Relaxed surfaces of Co4B4La7NaLiZn4 (I4mm)

Miller indices refer to the conventional cell with roughly a = 3.6 Å, c = 67.9 Å. A slab's termination, or an adsorbate's site, needn't be the most stable one. Unless it was free, the lattice is the bulk crystal's, which may come from another functional.

A (001) slab (4 B, 4 Co, 7 La, 1 Li, 1 Na and 4 Zn atoms), relaxed in r2SCAN+rVV10 with the first 14 atoms held:
21
Lattice="3.6002 0 0 0 3.6002 0 0 0 46.1489" pbc="T T F"
La 0 0 12.817
B 1.8 1.8 14.326
Co 1.8 0 15.212
Co 0 1.8 15.212
B 0 0 16.069
La 1.8 1.8 17.674
Zn 0 0 19.795
La 1.8 1.8 21.72
Zn 0 0 23.659
La 1.8 1.8 25.58
Zn 0 0 27.502
La 1.8 1.8 29.441
Zn 0 0 31.366
La 1.8 1.8 33.489
Na 0 0 7.81
Li 1.8 1.8 10.07
B 0 0 35.077
Co 1.8 0 35.939
Co 0 1.8 35.939
B 1.8 1.8 36.861
La 0 0 38.278

A (110) slab (20 B, 20 Co, 35 La, 5 Li, 5 Na and 20 Zn atoms), relaxed in r2SCAN+rVV10 with the first 25 atoms held:
105
Lattice="5.0915 0 0 -2.5458 33.6757 0 0 0 28.3688" pbc="T T F"
Co 1.273 12.892 12.912
Co 3.819 12.892 12.912
Co -1.273 33.63 12.912
Co 1.273 33.63 12.912
B 2.546 0.847 14.184
La 0 2.333 14.184
Na 2.546 5.5 14.184
Li 0 7.78 14.184
La 2.546 10.497 14.184
B 0 12.006 14.184
B 2.546 13.749 14.184
La 0 15.354 14.184
Zn 2.546 17.475 14.184
La 0 19.4 14.184
Zn 2.546 21.339 14.184
La 0 23.26 14.184
Zn 2.546 25.182 14.184
La 0 27.121 14.184
Zn 2.546 29.046 14.184
La 0 31.169 14.184
B 2.546 32.769 14.184
Co 1.273 12.892 15.457
Co 3.819 12.892 15.457
Co -1.273 33.63 15.457
Co 1.273 33.63 15.457
Co -1.261 33.53 7.977
Co 1.261 33.53 7.977
La 0 1.985 8.591
La 0 31.306 8.692
Na 2.546 5.451 8.851
La 0 19.329 8.916
La 0 23.264 8.895
La 2.546 10.861 8.964
La 0 15.152 8.987
La 0 27.192 8.957
B 2.546 0.742 9.176
Li 0 7.935 9.178
Zn 2.546 17.333 9.245
Zn 2.546 21.338 9.223
Zn 2.546 25.184 9.236
B 2.546 32.717 9.188
Zn 2.546 29.082 9.288
B 0 11.941 9.395
B 2.546 14.01 9.462
Co 1.273 12.947 10.412
Co 3.818 12.947 10.412
Co -1.276 33.575 10.428
Co 1.276 33.575 10.428
Zn 0 17.465 11.301
Zn 0 29.057 11.329
Li 2.546 7.807 11.372
Zn 0 21.326 11.353
Zn 0 25.174 11.361
Na 0 5.447 11.476
B 0 0.836 11.644
La 2.546 2.33 11.612
La 2.546 19.377 11.648
La 0 10.443 11.696
B 2.546 11.96 11.652
B 0 13.849 11.684
La 2.546 23.251 11.675
La 2.546 27.106 11.702
La 2.546 31.119 11.681
B 0 32.719 11.674
La 2.546 15.433 11.777
La 2.546 31.077 16.575
B 0 0.885 16.725
La 2.546 2.379 16.709
La 0 10.502 16.724
B 2.546 12.015 16.725
B 0 13.797 16.698
La 2.546 15.396 16.7
La 2.546 19.404 16.67
La 2.546 23.26 16.694
La 2.546 27.137 16.727
B 0 32.663 16.677
Na 0 5.442 16.872
Li 2.546 7.815 17.001
Zn 0 17.453 17.049
Zn 0 21.334 17.012
Zn 0 25.189 17.016
Zn 0 29.045 17.069
Co 1.274 12.938 17.942
Co 3.818 12.938 17.942
Co -1.275 33.55 17.956
Co 1.275 33.55 17.956
B 2.546 32.475 18.899
B 2.546 0.867 18.992
Li 0 7.851 19.13
Zn 2.546 17.427 19.089
Zn 2.546 21.329 19.134
Zn 2.546 25.172 19.147
Zn 2.546 29.195 19.122
B 0 12.085 19.191
B 2.546 13.783 19.187
La 0 1.906 19.447
La 0 19.315 19.418
La 0 31.354 19.383
Na 2.546 5.347 19.54
La 0 23.25 19.474
La 0 27.185 19.457
La 2.546 10.806 19.724
La 0 15.181 19.713
Co 1.265 12.961 20.39
Co 3.827 12.961 20.39

A (109) slab (16 B, 16 Co, 28 La, 4 Li, 4 Na and 16 Zn atoms), relaxed in r2SCAN+rVV10 with the first 35 atoms held:
84
Lattice="3.6002 0 0 -1.8001 37.3701 0 0 0 29.5015" pbc="T T F"
B 1.8 30.31 11.994
La 1.8 5.557 12.071
Co 0 31.086 12.367
Li 0 2.328 12.515
La 0 10.714 12.554
La 0 19.4 12.738
La 0 28.088 12.922
Co 0 7.715 13.109
Na 0 36.864 13.149
La 1.8 33.229 13.398
B 1.8 8.488 13.481
Zn 1.8 16.888 13.527
Zn 1.8 25.394 13.624
Co 1.8 30.305 13.989
B 0 6.136 14.347
La 0 14.361 14.309
La 0 22.879 14.411
B 0 31.11 14.376
Co 1.8 6.935 14.731
Zn 1.8 11.845 15.096
Zn 1.8 20.351 15.193
B 1.8 28.749 15.238
La 1.8 3.996 15.315
Co 0 29.525 15.611
Li 0 0.767 15.76
La 0 9.153 15.799
La 0 17.839 15.982
La 0 26.527 16.167
Co 0 6.154 16.353
Na 0 35.303 16.393
La 1.8 31.669 16.643
B 1.8 6.927 16.725
Zn 1.8 15.327 16.771
Zn 1.8 23.833 16.868
Co 1.8 28.745 17.233
B 0.001 9.541 7.977
La -0.001 17.207 7.966
Co 1.801 9.961 8.404
La 1.801 7.305 8.763
B 1.801 31.984 8.818
La -0.001 12.143 8.883
Zn 1.799 14.843 8.915
Co 0 32.481 9.242
Li 0 3.904 9.42
La -0.001 20.938 9.424
La 0.002 29.717 9.656
La 1.792 34.517 9.664
Na 1.797 0.974 9.915
Co 0 9.338 9.979
Zn 1.8 18.544 10.128
B 1.801 10.088 10.327
Zn 1.8 27.101 10.482
Co 1.8 31.894 10.818
B 0 7.7 11.104
La 0.001 24.54 11.121
La 0 16.003 11.157
B 0 32.67 11.179
Co 1.8 8.492 11.514
Zn 1.8 13.373 11.457
Zn 1.8 21.966 11.77
B 0 4.577 17.551
B 0 29.529 17.64
La 0 21.326 17.661
La -0.001 12.774 17.791
Co 1.8 5.354 17.904
Zn 1.799 10.174 18.225
B 1.8 27.121 18.372
Zn 1.8 18.869 18.524
Co 0 27.846 18.754
Li 1.805 36.715 18.778
La 1.808 2.695 19.026
La -0.001 7.521 19.068
La 0 16.269 19.167
Co -0.001 4.768 19.481
La -0.001 24.912 19.619
Na 0.001 33.625 19.657
B 1.799 5.246 19.902
La 1.8 29.794 19.989
Zn 1.8 21.983 20.12
Zn 1.8 14.075 20.329
Co 1.8 27.096 20.288
B 0 27.468 20.733
La 0 19.447 20.979
Zn 1.8 16.678 21.597

A (112) slab (20 B, 20 Co, 35 La, 5 Li, 5 Na and 20 Zn atoms), relaxed in r2SCAN+rVV10 with the first 39 atoms held:
105
Lattice="5.0915 0 0 0 33.7718 0 0 0 28.1607" pbc="T T F"
La 2.546 26.852 11.816
Co 1.273 12.567 12.013
Co 3.819 12.567 12.013
Zn 0 28.771 11.962
La 2.546 30.889 12.122
B 0 32.484 12.242
B 2.546 0.461 12.374
La 0 1.943 12.486
Na 2.546 5.101 12.725
Li 0 7.374 12.897
La 2.546 10.083 13.102
B 0 11.588 13.216
B 2.546 13.326 13.347
La 0 14.926 13.468
Zn 2.546 17.041 13.628
Co 1.273 33.246 13.576
Co 3.819 33.246 13.576
La 0 18.961 13.773
Zn 2.546 20.894 13.919
La 0 22.81 14.064
Zn 2.546 24.726 14.209
La 0 26.66 14.355
Zn 2.546 28.579 14.5
Co 1.273 12.375 14.552
Co 3.819 12.375 14.552
La 0 30.697 14.66
B 2.546 32.292 14.781
B 0 0.269 14.913
La 2.546 1.751 15.025
Na 0 4.909 15.264
Li 2.546 7.182 15.436
La 0 9.891 15.64
B 2.546 11.396 15.754
B 0 13.135 15.886
La 2.546 14.734 16.006
Co 1.273 33.055 16.115
Co 3.819 33.055 16.115
Zn 0 16.849 16.166
La 2.546 18.769 16.311
Li 0 7.956 7.926
La 2.546 10.906 7.883
La 0 15.125 8.272
B 0 11.9 8.433
La 0 19.306 8.502
Co 1.256 33.578 8.64
Co 3.835 33.578 8.64
B 2.546 13.95 8.661
Zn 2.546 17.292 8.685
La 0 23.256 8.806
Zn 2.546 21.294 8.966
La 0 27.201 9.25
La 0 31.298 9.201
Zn 2.546 25.121 9.252
La 2.546 1.882 9.409
Co 1.273 12.818 9.531
Co 3.819 12.818 9.531
Zn 2.546 29.059 9.611
B 2.546 32.658 9.769
B 0 0.613 9.902
Na 0 5.252 10.113
Li 2.546 7.63 10.096
La 0 10.204 10.599
B 2.546 11.739 10.689
Zn 0 17.257 10.732
B 0 13.62 10.867
La 2.546 15.202 11.073
Zn 0 21.108 11.082
Co 1.277 33.426 11.08
Co 3.814 33.426 11.08
La 2.546 19.142 11.239
Zn 0 24.932 11.438
La 2.546 23.001 11.566
La 2.546 22.619 16.562
Zn 0 20.686 16.692
La 2.546 26.48 16.891
Co 1.276 12.193 17.047
Co 3.816 12.193 17.047
Zn 0 24.514 17.048
La 2.546 30.417 17.046
B 0 31.998 17.257
B 2.546 0.12 17.444
Zn 0 28.358 17.399
La 0 1.625 17.542
Li 0 7.037 17.818
Na 2.546 4.686 17.995
B 0 11.232 18.228
B 2.546 12.953 18.358
Zn 2.546 16.556 18.519
Co 1.275 32.792 18.595
Co 3.816 32.792 18.595
La 2.546 9.929 18.684
La 0 18.411 18.879
Zn 2.546 20.498 18.876
La 0 14.299 18.955
Zn 2.546 24.326 19.163
La 0 22.364 19.322
Zn 2.546 28.338 19.443
Co 1.263 12.03 19.487
Co 3.829 12.03 19.487
B 2.546 31.654 19.461
La 0 26.315 19.63
B 0 33.701 19.703
La 0 30.495 19.863
La 2.546 0.918 20.252
Na 0 4.291 20.502

A (110) slab (20 B, 20 Co, 35 La, 5 Li, 5 Na and 20 Zn atoms), relaxed in r2SCAN+rVV10 with the first 42 atoms held:
105
Lattice="5.0915 0 0 -2.5458 33.6757 0 0 0 27.0959" pbc="T T F"
Co 1.273 12.892 11.639
Co 3.819 12.892 11.639
Co -1.273 33.63 11.639
Co 1.273 33.63 11.639
B 2.546 0.847 12.912
La 0 2.333 12.912
Na 2.546 5.5 12.912
Li 0 7.78 12.912
La 2.546 10.497 12.912
B 0 12.006 12.912
B 2.546 13.749 12.912
La 0 15.354 12.912
Zn 2.546 17.475 12.912
La 0 19.4 12.912
Zn 2.546 21.339 12.912
La 0 23.26 12.912
Zn 2.546 25.182 12.912
La 0 27.121 12.912
Zn 2.546 29.046 12.912
La 0 31.169 12.912
B 2.546 32.769 12.912
Co 1.273 12.892 14.184
Co 3.819 12.892 14.184
Co -1.273 33.63 14.184
Co 1.273 33.63 14.184
B 0 0.847 15.457
La 2.546 2.333 15.457
Na 0 5.5 15.457
Li 2.546 7.78 15.457
La 0 10.497 15.457
B 2.546 12.006 15.457
B 0 13.749 15.457
La 2.546 15.354 15.457
Zn 0 17.475 15.457
La 2.546 19.4 15.457
Zn 0 21.339 15.457
La 2.546 23.26 15.457
Zn 0 25.182 15.457
La 2.546 27.121 15.457
Zn 0 29.046 15.457
La 2.546 31.169 15.457
B 0 32.769 15.457
La 0 1.904 7.647
Na 2.546 5.377 7.558
La 0 19.327 7.618
La 0 23.259 7.597
La 0 27.19 7.614
La 2.546 10.859 7.694
La 0 15.144 7.702
La 0 31.364 7.701
Li 0 7.908 7.914
Zn 2.546 21.351 7.94
Zn 2.546 25.164 7.939
Zn 2.546 17.325 7.959
Zn 2.546 29.204 7.959
B 2.546 0.867 8.103
B 0 11.943 8.121
B 2.546 14.007 8.186
B 2.546 32.481 8.193
Co 1.274 12.946 9.139
Co 3.817 12.946 9.139
Co -1.276 33.552 9.141
Co 1.276 33.552 9.141
Zn 0 17.467 9.998
Zn 0 21.331 10.047
Zn 0 25.187 10.048
Zn 0 29.044 9.998
Li 2.546 7.801 10.091
Na 0 5.46 10.207
B 0 0.888 10.372
La 2.546 2.381 10.388
La 0 10.441 10.421
B 2.546 11.958 10.379
B 0 13.848 10.409
La 2.546 19.389 10.371
La 2.546 23.258 10.41
La 2.546 27.129 10.368
B 0 32.665 10.418
La 2.546 15.438 10.5
La 2.546 31.074 10.515
Co 1.276 12.904 16.687
Co 3.815 12.904 16.687
Co -1.278 33.614 16.687
Co 1.278 33.614 16.687
Li 0 7.845 17.762
Zn 2.546 17.387 17.825
Zn 2.546 29.128 17.824
B 2.546 0.798 17.935
B 0 12.038 17.936
B 2.546 13.762 17.936
Zn 2.546 21.319 17.896
Zn 2.546 25.198 17.897
B 2.546 32.747 17.935
La 0 19.296 17.98
La 0 23.258 18.037
La 0 27.214 17.979
Na 2.546 5.461 18.11
La 0 15.154 18.429
La 0 31.344 18.397
La 0 2.037 18.507
La 2.546 10.768 18.463
Co 1.263 12.928 19.13
Co 3.829 12.928 19.13
Co -1.258 33.579 19.131
Co 1.258 33.579 19.131

A (116) slab (20 B, 20 Co, 35 La, 5 Li, 5 Na and 20 Zn atoms), relaxed in r2SCAN+rVV10 with the first 49 atoms held:
105
Lattice="5.0915 0 0 0 34.5309 0 0 0 29.7775" pbc="T T F"
B 0 30.269 12.027
La 0 7.422 12.066
B 2.546 8.893 12.4
La 0 20.432 12.406
B 2.546 31.978 12.414
La 0 33.428 12.743
B 0 10.594 12.785
Zn 2.546 22.306 12.831
La 2.546 12.158 13.14
La 0 24.197 13.26
Na 2.546 1.985 13.444
Co 1.273 30.826 13.458
Co 3.819 30.826 13.458
Zn 0 14.227 13.609
Zn 2.546 26.074 13.686
Co 1.273 9.476 13.837
Co 3.819 9.476 13.837
Li 0 4.209 13.948
La 2.546 16.104 14.035
La 0 28.145 14.156
La 2.546 6.859 14.549
Zn 0 17.995 14.464
B 2.546 29.706 14.509
B 0 8.33 14.882
La 2.546 19.869 14.889
B 0 31.415 14.897
La 2.546 32.865 15.226
B 2.546 10.031 15.268
Zn 0 21.743 15.314
La 0 11.595 15.623
La 2.546 23.634 15.743
Na 0 1.422 15.926
Co 1.273 30.263 15.941
Co 3.819 30.263 15.941
Zn 2.546 13.664 16.092
Zn 0 25.511 16.169
Co 1.273 8.913 16.32
Co 3.819 8.913 16.32
Li 2.546 3.646 16.431
La 0 15.541 16.518
La 2.546 27.582 16.638
Zn 2.546 17.432 16.947
La 0 6.296 17.031
B 0 29.143 16.992
B 2.546 7.767 17.365
La 0 19.306 17.372
B 2.546 30.852 17.38
La 0 32.302 17.709
B 0 9.468 17.751
La 2.546 13.081 7.915
B 0 11.89 8.102
Zn 0 15.167 8.771
La 2.546 17.181 8.895
Co 1.208 10.752 9
Co 3.884 10.752 9
La 2.546 8.423 9.139
Li 0 5.38 9.241
Zn 0 19.101 9.603
La 2.546 21.09 9.826
La 2.546 33.582 9.809
B 0 9.532 9.975
B 0 32.599 10.111
B 2.546 11.237 10.35
Zn 0 22.887 10.457
Na 0 2.285 10.759
La 0 12.775 10.751
Zn 2.546 14.814 10.752
La 2.546 24.875 10.826
Co 1.205 31.469 11.052
Co 3.886 31.469 11.052
Li 2.546 4.806 11.291
La 2.546 29.033 11.254
Co 1.28 10.04 11.393
Co 3.812 10.04 11.393
Zn 0 26.716 11.382
La 0 16.654 11.571
Zn 2.546 18.6 11.713
Zn 2.546 21.135 18.064
La 0 23.08 18.207
Zn 0 13.021 18.398
Co 1.28 29.7 18.387
Co 3.811 29.7 18.387
Na 2.546 0.836 18.548
La 2.546 10.698 18.532
Co 1.206 8.263 18.726
Co 3.886 8.263 18.726
Li 0 3.317 18.922
La 2.546 14.86 18.952
Zn 2.546 24.92 19.022
La 0 26.956 19.017
Zn 0 16.85 19.32
B 2.546 28.496 19.427
B 0 7.125 19.655
B 0 30.196 19.805
La 2.546 6.097 19.917
La 2.546 18.644 19.951
Zn 0 20.634 20.175
La 2.546 31.287 20.655
Co 1.207 28.977 20.778
Co 3.885 28.977 20.778
Na 0 0.138 20.939
La 2.546 22.553 20.881
Zn 0 24.569 21.007
B 0 27.834 21.672
La 2.546 26.645 21.858

A (114) slab (20 B, 20 Co, 35 La, 5 Li, 5 Na and 20 Zn atoms), relaxed in r2SCAN+rVV10 with the first 45 atoms held:
105
Lattice="5.0915 0 0 2.5458 34.0584 0 0 0 29.5225" pbc="T T F"
Na 2.546 3.916 12.107
La 2.546 21.857 12.245
Li 5.092 6.17 12.448
Zn 5.092 23.757 12.532
Co 3.819 32.301 12.537
Co 6.364 32.301 12.537
La 2.546 25.674 12.822
La 2.546 8.857 12.854
B 5.092 10.348 13.08
Zn 5.092 27.578 13.11
B 2.546 12.073 13.341
La 2.546 29.677 13.428
La 5.092 13.659 13.58
B 5.092 31.259 13.667
Zn 2.546 15.756 13.897
B 2.546 32.993 13.929
La 2.546 0.404 14.151
La 5.092 17.66 14.185
Co 1.273 11.034 14.471
Co 3.819 11.034 14.471
Zn 2.546 19.577 14.475
Na 5.092 3.535 14.624
La 5.092 21.477 14.762
Li 2.546 5.79 14.965
Zn 2.546 23.376 15.05
Co 3.819 31.92 15.054
Co 6.364 31.92 15.054
La 5.092 25.294 15.339
La 5.092 8.476 15.371
B 2.546 9.968 15.597
Zn 2.546 27.197 15.627
B 5.092 11.692 15.858
La 5.092 29.297 15.945
La 2.546 13.278 16.098
B 2.546 30.879 16.184
Zn 5.092 15.376 16.415
B 5.092 32.612 16.446
La 5.092 0.024 16.668
La 2.546 17.279 16.702
Co 1.273 10.654 16.988
Co 3.819 10.654 16.988
Zn 5.092 19.196 16.992
Na 2.546 3.155 17.142
La 2.546 21.096 17.28
Li 5.092 5.409 17.482
La 2.546 10.01 7.788
B 5.092 10.97 8.342
La 5.092 14.221 8.41
B 2.546 13.01 8.713
Zn 2.546 16.386 8.99
La 5.092 18.408 8.956
Na 5.092 4.876 9.16
Co 1.271 11.83 9.507
Co 3.821 11.83 9.507
Zn 2.546 20.335 9.548
La 5.092 22.339 9.62
Li 2.546 6.636 10.129
Zn 2.546 24.166 10.124
Co 3.832 32.637 10.123
Co 6.351 32.637 10.123
La 5.092 26.173 10.343
La 5.092 9.153 10.395
La 5.092 30.319 10.526
B 2.546 10.689 10.594
Zn 2.546 28.033 10.778
B 5.092 12.546 10.89
Zn 5.092 16.193 11.014
La 5.092 0.605 11.071
La 2.546 14.115 11.203
B 2.546 31.637 11.185
B 5.092 33.341 11.444
La 2.546 18.034 11.679
Zn 5.092 19.987 11.684
Co 1.269 11.423 11.973
Co 3.822 11.423 11.973
Co 3.822 31.53 17.552
Co 6.361 31.53 17.552
Zn 5.092 22.966 17.841
La 2.546 24.917 17.852
B 5.092 9.625 18.089
B 2.546 11.326 18.336
La 2.546 28.83 18.292
La 2.546 8.279 18.387
Zn 5.092 26.745 18.505
B 5.092 30.392 18.62
Zn 2.546 14.917 18.748
B 2.546 32.25 18.945
La 5.092 12.623 19.031
La 5.092 16.773 19.182
La 5.092 33.749 19.158
Co 1.265 10.33 19.403
Co 3.827 10.33 19.403
Zn 2.546 18.787 19.4
Li 2.546 4.82 19.844
Na 5.092 2.605 19.886
La 5.092 20.611 19.904
Zn 2.546 22.611 19.978
Co 3.819 31.08 20.013
Co 6.364 31.08 20.013
Zn 2.546 26.581 20.537
La 5.092 24.538 20.574
B 2.546 29.88 20.792
La 5.092 28.698 21.111
B 5.092 31.919 21.192
La 2.546 32.802 21.804

A (114) slab (20 B, 20 Co, 35 La, 5 Li, 5 Na and 20 Zn atoms), relaxed in r2SCAN+rVV10 with the first 47 atoms held:
105
Lattice="5.0915 0 0 2.5458 34.0584 0 0 0 29.5097" pbc="T T F"
Zn 5.092 23.757 12.046
Co 3.819 32.301 12.051
Co 6.364 32.301 12.051
La 2.546 25.674 12.336
La 2.546 8.857 12.368
B 5.092 10.348 12.594
Zn 5.092 27.578 12.624
B 2.546 12.073 12.854
La 2.546 29.677 12.941
La 5.092 13.659 13.094
B 5.092 31.259 13.181
Zn 2.546 15.756 13.411
B 2.546 32.993 13.443
La 2.546 0.404 13.665
La 5.092 17.66 13.699
Co 1.273 11.034 13.985
Co 3.819 11.034 13.985
Zn 2.546 19.577 13.989
Na 5.092 3.535 14.138
La 5.092 21.477 14.276
Li 2.546 5.79 14.479
Zn 2.546 23.376 14.563
Co 3.819 31.92 14.568
Co 6.364 31.92 14.568
La 5.092 8.476 14.885
La 5.092 25.294 14.853
B 2.546 9.968 15.111
Zn 2.546 27.197 15.141
B 5.092 11.692 15.371
La 5.092 29.297 15.458
La 2.546 13.278 15.611
B 2.546 30.879 15.698
Zn 5.092 15.376 15.928
B 5.092 32.612 15.96
La 5.092 0.024 16.182
La 2.546 17.279 16.216
Co 1.273 10.654 16.502
Co 3.819 10.654 16.502
Zn 5.092 19.196 16.506
Na 2.546 3.155 16.655
La 2.546 21.096 16.793
Li 5.092 5.409 16.996
Zn 5.092 22.996 17.08
Co 3.819 31.54 17.085
Co 6.364 31.54 17.085
La 2.546 8.095 17.402
La 2.546 24.913 17.37
La 5.092 14.204 7.809
B 2.546 13.034 8.088
Zn 2.546 16.341 8.517
La 5.092 18.361 8.489
Co 1.338 11.964 9.069
Co 3.753 11.964 9.069
Zn 2.546 20.334 9.074
La 5.092 22.323 9.136
La 5.092 9.657 9.362
Li 2.546 6.655 9.634
Co 3.834 32.628 9.636
Co 6.349 32.628 9.636
Zn 2.546 24.141 9.654
La 5.092 26.165 9.853
La 5.092 30.313 10.04
B 2.546 10.821 10.129
Zn 2.546 28.033 10.289
B 5.092 12.545 10.382
Zn 5.092 16.136 10.515
La 5.092 0.584 10.568
La 2.546 14.105 10.666
B 2.546 31.631 10.7
B 5.092 33.341 10.956
La 2.546 18.027 11.202
Zn 5.092 19.983 11.19
Co 1.265 11.422 11.506
Co 3.826 11.422 11.506
Na 2.546 3.859 11.561
Li 5.092 6.266 11.742
La 2.546 21.848 11.798
B 5.092 9.576 17.633
La 2.546 28.844 17.815
B 2.546 11.313 17.855
Zn 5.092 26.776 17.973
B 5.092 30.401 18.146
Zn 2.546 14.908 18.271
B 2.546 32.273 18.472
La 5.092 12.597 18.581
La 5.092 16.781 18.689
La 5.092 33.771 18.681
Co 1.341 10.194 18.943
Co 3.75 10.194 18.943
Zn 2.546 18.794 18.921
La 5.092 20.665 19.345
Na 5.092 2.789 19.366
Li 2.546 5.275 19.514
Zn 2.546 22.608 19.487
Co 3.816 31.093 19.539
Co 6.367 31.093 19.539
B 2.546 9.133 19.958
La 5.092 24.52 19.983
Zn 2.546 26.572 20.04
La 5.092 8.128 20.295
B 2.546 29.895 20.32
La 5.092 28.698 20.612
B 5.092 31.922 20.707
La 2.546 32.868 21.327
Na 2.546 2.106 21.827

A (110) slab (20 B, 20 Co, 35 La, 5 Li, 5 Na and 20 Zn atoms), relaxed in r2SCAN+rVV10:
105
Lattice="5.0915 0 0 -2.5458 33.6757 0 0 0 28.3688" pbc="T T F"
Co 1.289 13.099 8.012
Co -1.284 33.403 8.005
La 4.929 1.596 8.385
La 2.655 11.135 8.582
La -0.08 15.13 8.596
La 0.093 31.381 8.635
Na 2.525 5.315 8.797
La -0.016 19.365 8.857
La 0.006 23.269 8.852
La 0.03 27.164 8.867
Li 0.026 7.966 9.144
B 2.518 0.57 9.191
B 0.02 12.284 9.203
B 2.553 13.906 9.211
Zn 2.514 17.445 9.192
Zn 2.545 21.383 9.199
Zn 2.559 25.152 9.202
Zn 2.592 29.095 9.213
B 2.547 32.605 9.225
Co 3.826 13.072 10.435
Co 1.27 33.475 10.43
Co 1.284 13.074 10.468
Co -1.29 33.476 10.463
Zn 0.005 17.531 11.229
Zn -0.005 29.012 11.239
Li 2.554 7.917 11.268
Zn -0.002 21.349 11.303
Zn 0.005 25.183 11.311
Na -0.011 5.436 11.447
La 2.529 2.235 11.576
La 0.013 10.623 11.635
La 2.544 19.435 11.626
La 2.551 27.101 11.627
B -0.018 0.732 11.682
B 2.561 12.149 11.681
B 0.006 13.929 11.711
La 2.557 15.512 11.659
La 2.549 23.267 11.694
La 2.533 31.041 11.686
B -0.007 32.634 11.712
Co 1.281 13.023 12.941
Co 3.831 13.022 12.942
Co -1.28 33.547 12.94
Co 1.257 33.547 12.942
B 2.534 0.816 14.184
La -0.02 2.282 14.184
Na 2.54 5.563 14.184
Li 0.01 7.835 14.184
La 2.564 10.585 14.184
B 0.011 12.086 14.184
B 2.555 13.911 14.184
La -0.001 15.523 14.184
Zn 2.56 17.619 14.184
La 0.014 19.487 14.184
Zn 2.553 21.319 14.184
La 0.003 23.266 14.184
Zn 2.546 25.217 14.184
La -0.006 27.051 14.184
Zn 2.537 28.921 14.184
La 0.001 31.034 14.184
B 2.535 32.656 14.184
Co 1.281 13.023 15.428
Co 3.831 13.022 15.427
Co -1.28 33.547 15.428
Co 1.257 33.547 15.427
B -0.018 0.732 16.687
La 0.013 10.623 16.734
B 2.561 12.149 16.688
B 0.006 13.929 16.658
La 2.557 15.512 16.71
La 2.544 19.435 16.743
La 2.549 23.267 16.675
La 2.551 27.101 16.741
La 2.533 31.041 16.683
B -0.007 32.634 16.657
La 2.529 2.235 16.793
Na -0.011 5.436 16.921
Li 2.554 7.917 17.1
Zn 0.005 17.531 17.14
Zn -0.002 21.349 17.065
Zn 0.005 25.183 17.058
Zn -0.005 29.012 17.13
Co 1.284 13.074 17.901
Co 3.826 13.072 17.934
Co -1.29 33.476 17.906
Co 1.27 33.475 17.939
B 2.547 32.605 19.144
B 2.518 0.57 19.178
Li 0.026 7.966 19.225
B 0.02 12.284 19.166
B 2.553 13.906 19.157
Zn 2.514 17.445 19.176
Zn 2.545 21.383 19.17
Zn 2.559 25.152 19.167
Zn 2.592 29.095 19.156
La -0.016 19.365 19.512
La 0.006 23.269 19.517
La 0.03 27.164 19.502
Na 2.525 5.315 19.572
La 0.093 31.381 19.734
La 2.655 11.135 19.787
La -0.08 15.13 19.773
La 4.929 1.596 19.984
Co 1.289 13.099 20.357
Co -1.284 33.403 20.364

A (107) slab (16 B, 16 Co, 28 La, 4 Li, 4 Na and 16 Zn atoms), relaxed in r2SCAN+rVV10 with the first 32 atoms held:
84
Lattice="3.6002 0 0 -1.8001 35.956 0 0 0 29.2059" pbc="T T F"
B 0 2.412 12.345
La 0 22.884 12.317
La 1.8 28.048 12.327
Zn 1.8 8.165 12.576
Co 1.8 3.242 12.656
La 0 14.215 12.917
Co 1.8 25.189 13.179
Zn 1.8 20.264 13.259
La 1.8 0.368 13.502
La 0 5.548 13.518
B 0 26.025 13.492
Zn 1.8 11.784 13.93
Li 1.8 33.149 14.236
Co 0 2.611 14.341
La 0 17.83 14.27
B 1.8 3.415 14.642
B 1.8 23.752 14.564
La 0 9.338 14.936
Co 0 24.558 14.865
Na 0 30.383 15.123
Zn 1.8 15.383 15.277
B 0 1.151 15.717
La 0 21.622 15.689
La 1.8 26.786 15.699
Zn 1.8 6.904 15.948
Co 1.8 1.98 16.027
La 0 12.953 16.289
Zn 1.8 19.003 16.631
Co 1.8 23.927 16.551
La 0 4.286 16.89
B 0 24.763 16.864
La 0 35.063 16.874
B 1.8 26.306 7.902
Co 0 26.85 8.273
Na 0.001 33.132 8.283
La -0.001 11.829 8.435
Zn 1.802 18.829 8.511
La 1.798 28.924 8.487
La 0 24.136 8.925
B 0 4.045 9.069
La 0 15.945 9.333
Zn 1.799 9.455 9.387
Co 1.8 4.478 9.453
Zn 1.801 21.421 9.81
La -0.002 6.732 9.914
Co 1.8 26.435 9.896
La 1.802 1.814 10.036
B 0 27.243 10.179
Zn 1.8 13.517 10.322
La 0.002 19.109 10.93
Li 1.8 34.48 10.901
Co 0 3.954 11.064
B 1.8 24.96 11.197
B 1.8 4.729 11.357
La -0.001 10.785 11.524
Co 0 25.782 11.523
Na 0 31.563 11.465
Zn 1.8 16.56 11.788
Zn 1.8 10.615 17.421
Co 0 1.391 17.681
La 0.001 16.383 17.681
B 1.801 22.432 17.841
B 1.8 2.213 18.002
Co 0 23.205 18.14
Li 1.8 32.019 18.086
La -0.001 8.066 18.262
Na -0.001 28.994 18.543
Zn 1.801 13.643 18.883
B 1.8 35.902 19.041
La 1.797 25.285 19.186
Co 1.8 0.756 19.31
La 0.002 20.407 19.277
Zn 1.8 5.763 19.396
Co 1.8 22.657 19.749
Zn 1.801 17.692 19.828
La 0 11.22 19.878
B 0 23.069 20.147
La 0 3.057 20.277
Zn 1.799 8.329 20.686
La 0.002 34.219 20.746
La 0.001 15.319 20.78
Co 0 0.373 20.938
Li 1.799 30.788 20.908
B 1.8 0.908 21.3
